Relaxed crystal structures

Zn3CrTe4 (I213), relaxed in r2SCAN:
{"group": "I2_13", "cell": {"a": 12.299}, "sites": [["Cr", "8a", 0.1241, 0.1241, 0.1241], ["Zn", "24c", 0.3752, 0.3767, 0.128], ["Te", "8a", 0.2525, 0.2525, 0.2525], ["Te", "12b", -0.0052, 0, 0.25], ["Te", "12b", 0.4974, 0, 0.25]]}

Cu2MnGaTe4 (I-42m), relaxed in HSE06:
{"group": "I-42m", "cell": {"a": 5.998, "c": 12.555}, "sites": [["Mn", "2a", 0, 0, 0], ["Ga", "2b", 0, 0, 0.5], ["Cu", "4d", 0, 0.5, 0.25], ["Te", "8i", 0.2565, 0.2565, 0.1302]]}
